Relaxed surfaces of MgZnTe2 (P-4m2)

Miller indices refer to the conventional cell with roughly a = 4.4 Å, c = 6.3 Å. A slab's termination, or an adsorbate's site, needn't be the most stable one. Unless it was free, the lattice is the bulk crystal's, which may come from another functional.

A (112) slab with CO added as an adsorbate (CMg4OTe8Zn4), relaxed in r2SCAN+rVV10 with the first 8 atoms held:
18
Lattice="6.2353 0 0 0 8.8774 0 0 0 21.1119" pbc="T T F"
Te 4.811 2.22 5.697
Te 4.582 6.856 5.835
Mg 5.92 4.575 6.511
Zn 5.914 0.062 6.591
Mg 3.272 2.29 7.981
Zn 3.276 6.763 8.098
Te 1.673 0.024 8.254
Te 1.728 4.596 8.317
Te 4.83 6.71 10.286
Te 4.787 2.399 10.372
Zn 0.153 4.557 10.501
Mg 0.159 0.121 10.619
Zn 2.779 2.369 12.023
Mg 2.942 6.722 12.273
Te 1.452 4.46 12.77
Te 1.678 0.21 12.92
C 4.377 6.696 14.091
O 5.024 6.732 15.007

A (112) slab with CO added as an adsorbate (CMg4OTe8Zn4), relaxed in r2SCAN+rVV10 with the first 8 atoms held:
18
Lattice="6.2353 0 0 0 8.8774 0 0 0 21.1119" pbc="T T F"
Te 4.811 2.22 5.697
Te 4.582 6.856 5.835
Mg 5.92 4.575 6.511
Zn 5.914 0.062 6.591
Mg 3.272 2.29 7.981
Zn 3.276 6.763 8.098
Te 1.673 0.024 8.254
Te 1.728 4.596 8.317
Te 4.773 2.394 10.344
Te 4.847 6.702 10.307
Zn 0.157 4.508 10.502
Mg 0.158 0.152 10.615
Mg 2.785 6.722 12.096
Zn 2.99 2.374 12.268
Te 1.453 4.438 12.772
Te 1.672 0.196 12.919
C 4.243 2.428 14.015
O 4.746 2.403 15.021
